Relaxed structures: P63/mcm Zr5Si3(0001) on P63/mmc Mg(0001)

3 cells of Zr5Si3(0001) on 19 of Mg(0001), with [01-10] along [7-810]; the film is strained by −1.0% and −1.0% in the plane and +0.6% along its normal. The learned potential PET-MAD placed the film on the substrate, for up to three pairs of terminations. DFT then relaxed up to 6 Å on each side of the interface, with the rest of the substrate held and the rest of the film rigid, and the same atoms of each slab alone.

The interface (95 Mg, 45 Si and 75 Zr atoms), relaxed in r2SCAN+rVV10:
215
Lattice="-1.5709 -13.6042 0 10.9962 -8.1625 0 0 0 38.4" pbc="T T F"
Mg 6.284 -18.139 6.745
Mg 9.425 -18.139 6.745
Mg 1.571 -15.418 6.745
Mg 4.713 -15.418 6.745
Mg 7.855 -15.418 6.745
Mg 0 -12.697 6.745
Mg 3.142 -12.697 6.745
Mg 6.284 -12.697 6.745
Mg 9.425 -12.697 6.745
Mg 1.571 -9.976 6.745
Mg 4.713 -9.976 6.745
Mg 7.855 -9.976 6.745
Mg 0 -7.255 6.745
Mg 3.142 -7.255 6.745
Mg 6.284 -7.255 6.745
Mg 9.425 -7.255 6.745
Mg 1.571 -4.534 6.745
Mg 4.713 -4.534 6.745
Mg 0 -1.814 6.745
Mg 9.427 -19.954 9.361
Mg 4.714 -17.233 9.361
Mg 7.856 -17.233 9.361
Mg 0.001 -14.512 9.361
Mg 3.143 -14.512 9.361
Mg 6.285 -14.512 9.361
Mg 9.427 -14.512 9.361
Mg 1.572 -11.791 9.361
Mg 4.714 -11.791 9.361
Mg 7.856 -11.791 9.361
Mg 0.001 -9.07 9.361
Mg 3.143 -9.07 9.361
Mg 6.285 -9.071 9.361
Mg 9.427 -9.071 9.361
Mg 1.572 -6.35 9.361
Mg 4.714 -6.35 9.361
Mg 7.856 -6.35 9.361
Mg 0.001 -3.629 9.361
Mg 3.143 -3.629 9.361
Mg 6.283 -18.139 11.958
Mg 9.425 -18.139 11.958
Mg 1.571 -15.418 11.958
Mg 4.713 -15.418 11.958
Mg 7.854 -15.418 11.958
Mg 0 -12.697 11.958
Mg 3.142 -12.697 11.958
Mg 6.283 -12.697 11.958
Mg 9.425 -12.697 11.958
Mg 1.571 -9.976 11.958
Mg 4.713 -9.976 11.958
Mg 7.854 -9.976 11.958
Mg 0 -7.256 11.958
Mg 3.142 -7.256 11.958
Mg 6.283 -7.256 11.958
Mg 9.425 -7.256 11.958
Mg 1.571 -4.535 11.958
Mg 4.713 -4.535 11.958
Mg 0 -1.814 11.958
Mg 9.401 -19.989 14.247
Mg 1.624 -11.791 14.241
Mg -0.021 -9.025 14.236
Mg 6.34 -14.568 14.453
Mg 3.217 -14.418 14.522
Mg 6.202 -9.084 14.464
Mg 7.904 -6.457 14.528
Mg 1.454 -6.332 14.515
Mg 0.026 -3.548 14.463
Mg 9.376 -14.497 14.586
Mg 4.757 -11.754 14.598
Mg 9.45 -9.126 14.604
Mg 4.691 -17.18 14.801
Mg 4.772 -6.351 14.817
Mg 3.11 -3.677 14.795
Mg 7.915 -17.293 15.05
Mg 0.027 -14.433 15.05
Mg 3.058 -9.08 15.076
Mg 7.855 -11.803 15.408
Mg 0.01 -10.874 16.414
Mg -0.301 -8.005 16.939
Mg 8.685 -20.764 16.973
Mg 2.634 -12.083 16.957
Mg 5.728 -13.372 17.086
Mg 10.262 -12.865 17.085
Mg 7.556 -9.212 17.09
Mg 2.71 -15.654 17.154
Mg 2.743 -6.193 17.168
Mg 7.092 -5.429 17.166
Mg 5.535 -16.19 18.14
Mg 8.307 -14.874 18.132
Mg 4.963 -10.68 18.145
Mg 10.271 -9.889 18.131
Mg 5.209 -7.624 18.124
Mg 1.803 -3.467 18.133
Mg 8.202 -18 18.201
Mg 0.469 -13.868 18.214
Mg 2.307 -9.025 18.208
Zr 7.848 -11.816 19.104
Zr 4.705 -4.555 19.082
Zr 3.651 -13.624 19.275
Zr -0.007 -10.912 19.267
Zr 8.376 -7.285 19.27
Zr 0.507 -6.381 19.277
Si 4.236 -16.007 20.61
Si 9.155 -13.849 20.609
Si 5.429 -11.933 20.605
Si 8.949 -9.664 20.609
Si 6.019 -6.593 20.602
Si 2.287 -4.686 20.603
Si 8.563 -19.193 20.655
Si 1.305 -12.95 20.666
Si 1.097 -8.748 20.665
Zr 6.133 -17.956 20.764
Zr 9.301 -16.568 20.824
Zr 1.455 -15.672 20.767
Zr 6.519 -14.512 20.754
Zr -1.334 -13.622 20.815
Zr 2.999 -10.703 20.819
Zr 6.167 -9.315 20.766
Zr 3.383 -7.261 20.755
Zr -0.15 -3.453 20.76
Zr 3.663 -13.628 22.048
Zr 7.845 -11.814 22.015
Zr 8.366 -7.285 22.046
Zr 0.511 -6.366 22.049
Zr 4.705 -4.561 22.011
Zr -0.012 -10.909 22.064
Zr 5.33 -16.122 23.447
Si 6.101 -13.516 23.45
Zr 5.372 -7.487 23.447
Si 9.233 -20.772 23.475
Si 5.477 -18.827 23.451
Zr 8.111 -18.18 23.482
Si 2.536 -15.805 23.451
Zr 8.519 -14.734 23.454
Zr 0.665 -13.835 23.467
Si 10.194 -12.474 23.453
Si 2.345 -11.573 23.473
Zr 4.98 -10.935 23.464
Zr 10.037 -9.772 23.453
Si 7.244 -9.453 23.454
Zr 2.185 -8.862 23.459
Si -0.611 -8.539 23.475
Si 2.958 -6.256 23.45
Zr 1.836 -3.674 23.455
Zr 3.659 -13.632 24.847
Zr 7.848 -11.818 24.848
Zr -0.007 -10.911 24.848
Zr 8.372 -7.283 24.847
Zr 0.517 -6.376 24.847
Zr 4.706 -4.563 24.848
Si 8.55 -19.184 26.244
Zr 6.132 -17.96 26.244
Zr 9.314 -16.582 26.244
Si 4.264 -15.999 26.243
Zr 1.459 -15.675 26.244
Zr 6.531 -14.519 26.243
Si 9.162 -13.877 26.244
Zr -1.324 -13.612 26.243
Si 1.308 -12.97 26.244
Si 5.409 -11.928 26.244
Zr 2.99 -10.704 26.244
Si 8.977 -9.651 26.243
Zr 6.172 -9.327 26.244
Si 1.122 -8.744 26.243
Zr 3.389 -7.264 26.243
Si 6.021 -6.622 26.244
Si 2.267 -4.673 26.244
Zr -0.152 -3.449 26.244
Zr 3.662 -13.632 27.655
Zr 7.849 -11.818 27.655
Zr -0.005 -10.912 27.655
Zr 8.374 -7.284 27.655
Zr 0.52 -6.377 27.655
Zr 4.707 -4.563 27.655
Zr 8.121 -18.19 29.003
Zr 5.338 -16.122 29
Zr 8.521 -14.743 29.005
Zr 0.666 -13.836 29.005
Zr 4.98 -10.934 29.003
Zr 10.05 -9.774 29
Zr 2.196 -8.867 29
Zr 5.379 -7.487 29.005
Zr 1.838 -3.679 29.003
Si 9.239 -20.773 29.078
Si 5.485 -18.833 29.072
Si 2.541 -15.8 29.072
Si 6.098 -13.517 29.078
Si 10.198 -12.484 29.072
Si 2.343 -11.577 29.072
Si 7.254 -9.452 29.072
Si -0.601 -8.545 29.072
Si 2.956 -6.261 29.078
Zr 3.658 -13.632 30.581
Zr 7.852 -11.818 30.583
Zr -0.002 -10.911 30.583
Zr 8.371 -7.283 30.581
Zr 0.516 -6.377 30.581
Zr 4.711 -4.562 30.583
Si 8.536 -19.146 31.721
Zr 6.145 -17.941 31.708
Zr 9.295 -16.579 31.713
Si 4.304 -16.003 31.72
Zr 1.44 -15.673 31.713
Zr 6.54 -14.532 31.712
Si 9.142 -13.907 31.728
Zr -1.314 -13.625 31.712
Si 1.287 -13 31.728
Si 5.394 -11.891 31.721
Zr 3.004 -10.686 31.708
Si 9.017 -9.655 31.72
Zr 6.153 -9.324 31.713
Si 1.163 -8.748 31.72
Zr 3.398 -7.276 31.712
Si 6 -6.651 31.728
Si 2.252 -4.635 31.721
Zr -0.138 -3.43 31.708

The strained slab of P63/mcm Zr5Si3(0001) alone (45 Si and 75 Zr atoms), relaxed in r2SCAN+rVV10:
120
Lattice="-1.5709 -13.6042 0 10.9962 -8.1625 0 0 0 25.6" pbc="T T F"
Zr 3.649 -13.625 6.567
Zr 7.84 -11.815 6.567
Zr -0.014 -10.908 6.567
Zr 8.362 -7.276 6.567
Zr 0.507 -6.369 6.567
Zr 4.699 -4.56 6.567
Si 8.559 -19.219 7.84
Si 4.22 -15.993 7.828
Si 9.174 -13.848 7.833
Si 1.32 -12.941 7.833
Si 5.417 -11.963 7.84
Si 8.933 -9.644 7.827
Si 1.078 -8.738 7.828
Si 6.033 -6.593 7.833
Si 2.275 -4.707 7.84
Zr 6.121 -17.964 8.128
Zr 9.311 -16.582 8.13
Zr 1.457 -15.675 8.13
Zr 6.523 -14.517 8.131
Zr -1.332 -13.61 8.131
Zr 2.979 -10.709 8.128
Zr 6.169 -9.326 8.13
Zr 3.381 -7.261 8.131
Zr -0.163 -3.453 8.128
Zr 3.65 -13.633 9.331
Zr 7.843 -11.816 9.331
Zr -0.011 -10.909 9.331
Zr 8.363 -7.284 9.331
Zr 0.508 -6.377 9.331
Zr 4.701 -4.56 9.331
Si 9.234 -20.778 10.767
Si 5.483 -18.822 10.77
Zr 8.113 -18.188 10.764
Zr 5.324 -16.12 10.764
Si 2.52 -15.797 10.772
Zr 8.512 -14.739 10.765
Zr 0.658 -13.832 10.765
Si 6.093 -13.523 10.767
Si 10.195 -12.474 10.77
Si 2.341 -11.567 10.77
Zr 4.971 -10.933 10.764
Zr 10.037 -9.771 10.764
Si 7.232 -9.449 10.772
Zr 2.182 -8.864 10.764
Si -0.622 -8.542 10.772
Zr 5.371 -7.484 10.765
Si 2.951 -6.267 10.767
Zr 1.829 -3.677 10.764
Zr 3.652 -13.63 12.144
Zr 7.841 -11.817 12.145
Zr -0.014 -10.91 12.145
Zr 8.365 -7.282 12.144
Zr 0.51 -6.375 12.144
Zr 4.699 -4.561 12.145
Si 8.543 -19.183 13.541
Zr 6.125 -17.959 13.541
Zr 9.307 -16.581 13.541
Si 4.257 -15.998 13.54
Zr 1.452 -15.674 13.541
Zr 6.524 -14.518 13.54
Si 9.155 -13.876 13.541
Zr -1.331 -13.611 13.54
Si 1.301 -12.969 13.541
Si 5.402 -11.927 13.541
Zr 2.983 -10.703 13.541
Si 8.97 -9.65 13.54
Zr 6.165 -9.326 13.541
Si 1.115 -8.743 13.54
Zr 3.382 -7.263 13.54
Si 6.014 -6.621 13.541
Si 2.26 -4.671 13.541
Zr -0.159 -3.447 13.541
Zr 3.655 -13.631 14.952
Zr 7.842 -11.817 14.951
Zr -0.012 -10.91 14.951
Zr 8.367 -7.282 14.952
Zr 0.513 -6.375 14.952
Zr 4.7 -4.562 14.951
Zr 8.114 -18.189 16.3
Zr 5.33 -16.121 16.296
Zr 8.513 -14.742 16.302
Zr 0.659 -13.835 16.302
Zr 4.973 -10.933 16.3
Zr 10.043 -9.772 16.296
Zr 2.189 -8.865 16.296
Zr 5.372 -7.486 16.302
Zr 1.831 -3.678 16.3
Si 9.232 -20.771 16.375
Si 5.478 -18.831 16.368
Si 2.534 -15.799 16.368
Si 6.09 -13.516 16.375
Si 10.191 -12.483 16.368
Si 2.336 -11.576 16.368
Si 7.247 -9.45 16.368
Si -0.608 -8.543 16.368
Si 2.949 -6.26 16.375
Zr 3.651 -13.631 17.878
Zr 7.845 -11.817 17.879
Zr -0.009 -10.91 17.879
Zr 8.364 -7.282 17.878
Zr 0.509 -6.375 17.878
Zr 4.704 -4.561 17.879
Si 8.528 -19.145 19.017
Zr 6.138 -17.94 19.004
Zr 9.288 -16.578 19.009
Si 4.297 -16.002 19.017
Zr 1.433 -15.671 19.009
Zr 6.533 -14.53 19.009
Si 9.134 -13.906 19.025
Zr -1.321 -13.623 19.009
Si 1.28 -12.999 19.025
Si 5.387 -11.89 19.017
Zr 2.997 -10.685 19.004
Si 9.01 -9.653 19.017
Zr 6.146 -9.323 19.009
Si 1.155 -8.746 19.017
Zr 3.391 -7.275 19.009
Si 5.993 -6.65 19.025
Si 2.245 -4.634 19.017
Zr -0.145 -3.429 19.004

The interface (95 Mg, 45 Si and 75 Zr atoms), relaxed in r2SCAN+rVV10:
215
Lattice="-1.5709 -13.6042 0 10.9962 -8.1625 0 0 0 40.32" pbc="T T F"
Mg 6.284 -18.139 7.404
Mg 9.425 -18.139 7.404
Mg 1.571 -15.418 7.404
Mg 4.713 -15.418 7.404
Mg 7.855 -15.418 7.404
Mg 0 -12.697 7.404
Mg 3.142 -12.697 7.404
Mg 6.284 -12.697 7.404
Mg 9.425 -12.697 7.404
Mg 1.571 -9.976 7.404
Mg 4.713 -9.976 7.404
Mg 7.855 -9.976 7.404
Mg 0 -7.255 7.404
Mg 3.142 -7.255 7.404
Mg 6.284 -7.255 7.404
Mg 9.425 -7.255 7.404
Mg 1.571 -4.534 7.404
Mg 4.713 -4.534 7.404
Mg 0 -1.814 7.404
Mg 9.427 -19.954 10.021
Mg 4.714 -17.233 10.021
Mg 7.856 -17.233 10.021
Mg 0.001 -14.512 10.021
Mg 3.143 -14.512 10.021
Mg 6.285 -14.512 10.021
Mg 9.427 -14.512 10.021
Mg 1.572 -11.791 10.021
Mg 4.714 -11.791 10.021
Mg 7.856 -11.791 10.021
Mg 0.001 -9.07 10.021
Mg 3.143 -9.07 10.021
Mg 6.285 -9.071 10.021
Mg 9.427 -9.071 10.021
Mg 1.572 -6.35 10.021
Mg 4.714 -6.35 10.021
Mg 7.856 -6.35 10.021
Mg 0.001 -3.629 10.021
Mg 3.143 -3.629 10.021
Mg 6.283 -18.139 12.618
Mg 9.425 -18.139 12.618
Mg 1.571 -15.418 12.618
Mg 4.713 -15.418 12.618
Mg 7.854 -15.418 12.618
Mg 0 -12.697 12.618
Mg 3.142 -12.697 12.618
Mg 6.283 -12.697 12.618
Mg 9.425 -12.697 12.618
Mg 1.571 -9.976 12.618
Mg 4.713 -9.976 12.618
Mg 7.854 -9.976 12.618
Mg 0 -7.256 12.618
Mg 3.142 -7.256 12.618
Mg 6.283 -7.256 12.618
Mg 9.425 -7.256 12.618
Mg 1.571 -4.535 12.618
Mg 4.713 -4.535 12.618
Mg 0 -1.814 12.618
Mg 9.511 -19.846 14.894
Mg 7.889 -17.254 15.12
Mg 4.716 -17.197 15.145
Mg -0.047 -14.521 15.106
Mg 3.122 -14.542 15.096
Mg 1.584 -11.743 15.14
Mg 9.452 -9.046 15.135
Mg 6.267 -14.561 15.165
Mg 7.741 -11.78 15.191
Mg 0 -9.082 15.191
Mg 6.32 -9.007 15.196
Mg 1.505 -6.364 15.208
Mg 4.766 -6.313 15.213
Mg -0.038 -3.768 15.241
Mg 3.14 -3.681 15.226
Mg 3.12 -9.021 15.364
Mg 9.397 -14.541 15.596
Mg 4.617 -11.8 15.55
Mg 7.96 -6.286 15.713
Mg 1.519 -13.574 17.395
Mg 0.053 -2.01 17.449
Mg 9.144 -20.527 17.515
Mg 6.468 -16.489 17.628
Mg 3.049 -5.925 17.728
Mg 9.224 -17.574 17.844
Mg 6.173 -13.248 17.803
Mg 0.628 -7.71 17.87
Mg 5.905 -7.29 17.872
Mg 3.951 -15.093 17.969
Mg 8.718 -11.771 18.018
Mg 0.871 -10.73 17.971
Mg 6.036 -10.316 17.951
Mg 8.507 -8.721 17.996
Mg 5.506 -4.426 17.954
Mg 2.845 -2.85 18.073
Mg 3.465 -8.833 18.341
Mg 8.595 -14.691 18.52
Zr 0.458 -4.789 18.848
Zr 6.752 -19.269 18.93
Zr 3.588 -11.991 18.902
Mg -0.448 -13.896 19.24
Si 1.859 -6.812 20.226
Si 7.898 -17.09 20.272
Si 4.964 -14.025 20.36
Si 1.22 -12.17 20.45
Si 9.655 -7.699 20.388
Si 5.953 -5.822 20.388
Si 9.161 -13.054 20.512
Si 4.713 -9.928 20.463
Si 1.59 -2.632 20.499
Zr 5.105 -16.797 20.55
Zr 2.333 -14.723 20.592
Zr 6.674 -11.819 20.574
Zr -1.236 -10.935 20.552
Zr 9.832 -10.438 20.576
Zr 7.032 -8.416 20.594
Zr 3.515 -4.529 20.58
Zr 1.869 -9.565 20.681
Zr -0.732 -7.553 20.677
Zr 4.14 -7.49 21.64
Zr 7.324 -14.761 21.654
Zr 6.798 -19.261 21.802
Zr 3.627 -12.056 21.83
Zr 0.563 -4.814 21.814
Zr -0.562 -13.834 21.893
Zr 8.996 -17.236 23.237
Si 6.197 -16.897 23.223
Zr 4.316 -14.954 23.237
Si 9.747 -14.63 23.237
Si 6.007 -12.713 23.221
Zr 8.641 -12.061 23.238
Zr 5.836 -9.993 23.228
Si 3.061 -9.659 23.247
Zr 9.029 -8.61 23.24
Si 6.594 -7.377 23.211
Si 2.885 -5.452 23.249
Zr 5.503 -4.796 23.237
Si -0.087 -2.421 23.249
Si 9.129 -19.944 23.261
Si 1.891 -13.732 23.269
Zr 0.77 -11.14 23.283
Zr 1.188 -7.696 23.267
Zr 2.715 -2.736 23.267
Zr 6.78 -19.278 24.623
Zr 7.319 -14.749 24.615
Zr 3.656 -12.037 24.638
Zr 4.184 -7.5 24.614
Zr 0.516 -4.781 24.637
Zr -0.54 -13.849 24.666
Si 7.923 -17.121 26.032
Zr 5.118 -16.797 26.033
Zr 2.335 -14.734 26.032
Si 4.966 -14.092 26.033
Si 9.067 -13.049 26.033
Si 1.213 -12.142 26.033
Zr 6.648 -11.825 26.033
Zr -1.206 -10.918 26.033
Zr 9.83 -10.448 26.033
Si 4.781 -9.865 26.032
Zr 1.976 -9.541 26.033
Zr 7.048 -8.385 26.032
Si 9.679 -7.743 26.033
Zr -0.807 -7.478 26.032
Si 1.825 -6.836 26.033
Si 5.925 -5.794 26.033
Zr 3.507 -4.57 26.033
Si 1.639 -2.609 26.032
Zr 6.794 -19.288 27.431
Zr 7.319 -14.753 27.43
Zr -0.535 -13.846 27.43
Zr 3.652 -12.032 27.431
Zr 4.177 -7.497 27.43
Zr 0.51 -4.777 27.431
Si 9.16 -19.964 28.841
Zr 8.988 -17.247 28.819
Si 6.194 -16.9 28.841
Zr 4.321 -14.951 28.819
Si 9.736 -14.648 28.847
Si 1.882 -13.741 28.847
Si 6.019 -12.708 28.841
Zr 8.641 -12.057 28.819
Zr 0.787 -11.15 28.819
Zr 5.846 -9.992 28.819
Si 3.053 -9.644 28.841
Zr 9.033 -8.602 28.819
Zr 1.179 -7.695 28.819
Si 6.594 -7.393 28.847
Si 2.877 -5.453 28.841
Zr 5.499 -4.802 28.819
Zr 2.704 -2.736 28.819
Si -0.089 -2.389 28.841
Zr 6.796 -19.284 30.174
Zr 3.654 -12.028 30.174
Zr 0.512 -4.773 30.174
Zr 7.314 -14.753 30.391
Zr -0.54 -13.846 30.391
Zr 4.172 -7.498 30.391
Zr 5.083 -16.787 31.456
Zr 2.344 -14.759 31.454
Zr 6.671 -11.802 31.455
Zr -1.183 -10.895 31.455
Zr 9.795 -10.439 31.456
Zr 1.941 -9.532 31.456
Zr 7.056 -8.411 31.454
Zr -0.798 -7.504 31.454
Zr 3.529 -4.546 31.455
Si 7.881 -17.172 31.619
Si 4.943 -14.027 31.618
Si 9.133 -13.056 31.607
Si 1.278 -12.149 31.607
Si 4.74 -9.916 31.619
Si 9.655 -7.678 31.618
Si 1.801 -6.771 31.618
Si 5.991 -5.801 31.607
Si 1.598 -2.66 31.619
Zr 6.79 -19.286 32.939
Zr 3.649 -12.031 32.939
Zr 0.507 -4.775 32.939

The strained slab of P63/mcm Zr5Si3(0001) alone (45 Si and 75 Zr atoms), relaxed in r2SCAN+rVV10:
120
Lattice="-1.5709 -13.6042 0 10.9962 -8.1625 0 0 0 26.88" pbc="T T F"
Zr 6.783 -19.289 6.528
Zr 3.641 -12.033 6.528
Zr 0.5 -4.778 6.528
Si 7.905 -17.163 7.796
Si 4.923 -14.063 7.8
Si 9.097 -13.03 7.797
Si 1.243 -12.123 7.797
Si 4.764 -9.908 7.796
Si 9.636 -7.714 7.8
Si 1.782 -6.807 7.8
Si 5.955 -5.775 7.797
Si 1.622 -2.652 7.796
Zr 5.104 -16.784 8.036
Zr 2.316 -14.74 8.039
Zr 6.65 -11.832 8.035
Zr -1.204 -10.925 8.035
Zr 9.817 -10.435 8.036
Zr 1.962 -9.528 8.036
Zr 7.029 -8.392 8.039
Zr -0.826 -7.485 8.039
Zr 3.508 -4.577 8.035
Zr 7.312 -14.754 9.06
Zr -0.542 -13.847 9.06
Zr 4.17 -7.498 9.06
Zr 6.782 -19.287 9.267
Zr 3.641 -12.031 9.267
Zr 0.499 -4.776 9.267
Si 9.151 -19.968 10.645
Si 6.193 -16.897 10.649
Si 9.724 -14.646 10.649
Si 1.869 -13.739 10.649
Si 6.01 -12.713 10.645
Si 3.051 -9.642 10.649
Si 6.582 -7.39 10.649
Si 2.868 -5.457 10.645
Si -0.091 -2.386 10.649
Zr 8.982 -17.245 10.657
Zr 4.315 -14.954 10.657
Zr 8.631 -12.052 10.656
Zr 0.777 -11.145 10.656
Zr 5.841 -9.989 10.657
Zr 9.027 -8.606 10.657
Zr 1.173 -7.699 10.657
Zr 5.489 -4.796 10.656
Zr 2.699 -2.734 10.657
Zr 6.785 -19.289 12.041
Zr 7.309 -14.752 12.037
Zr -0.545 -13.845 12.037
Zr 3.644 -12.033 12.041
Zr 4.168 -7.497 12.037
Zr 0.502 -4.778 12.041
Si 7.914 -17.121 13.442
Zr 5.109 -16.797 13.443
Zr 2.327 -14.734 13.442
Si 4.958 -14.092 13.443
Si 9.059 -13.049 13.443
Si 1.204 -12.142 13.443
Zr 6.64 -11.825 13.443
Zr -1.214 -10.918 13.443
Zr 9.822 -10.448 13.443
Si 4.772 -9.865 13.442
Zr 1.968 -9.541 13.443
Zr 7.039 -8.385 13.442
Si 9.671 -7.743 13.443
Zr -0.815 -7.478 13.442
Si 1.816 -6.836 13.443
Si 5.917 -5.794 13.443
Zr 3.498 -4.57 13.443
Si 1.631 -2.61 13.442
Zr 6.785 -19.288 14.84
Zr 7.311 -14.753 14.839
Zr -0.544 -13.846 14.839
Zr 3.644 -12.032 14.84
Zr 4.169 -7.497 14.839
Zr 0.502 -4.777 14.84
Zr 8.979 -17.247 16.229
Zr 4.312 -14.951 16.229
Zr 8.633 -12.057 16.229
Zr 0.778 -11.15 16.229
Zr 5.838 -9.992 16.229
Zr 9.025 -8.603 16.229
Zr 1.17 -7.696 16.229
Zr 5.491 -4.802 16.229
Zr 2.696 -2.736 16.229
Si 9.152 -19.964 16.251
Si 6.186 -16.9 16.251
Si 9.728 -14.648 16.256
Si 1.873 -13.741 16.256
Si 6.01 -12.709 16.251
Si 3.044 -9.644 16.251
Si 6.586 -7.393 16.256
Si 2.868 -5.453 16.251
Si -0.098 -2.389 16.251
Zr 6.787 -19.284 17.584
Zr 3.646 -12.028 17.584
Zr 0.504 -4.773 17.584
Zr 7.306 -14.753 17.8
Zr -0.549 -13.846 17.8
Zr 4.164 -7.498 17.8
Zr 5.074 -16.788 18.866
Zr 2.335 -14.76 18.864
Zr 6.663 -11.802 18.865
Zr -1.192 -10.895 18.865
Zr 9.787 -10.439 18.866
Zr 1.933 -9.532 18.866
Zr 7.048 -8.411 18.864
Zr -0.806 -7.504 18.864
Zr 3.521 -4.546 18.865
Si 7.873 -17.172 19.029
Si 4.934 -14.027 19.028
Si 9.124 -13.056 19.016
Si 1.27 -12.149 19.016
Si 4.731 -9.916 19.029
Si 9.647 -7.678 19.028
Si 1.793 -6.771 19.028
Si 5.983 -5.801 19.016
Si 1.59 -2.66 19.029
Zr 6.782 -19.287 20.349
Zr 3.64 -12.031 20.349
Zr 0.499 -4.775 20.349
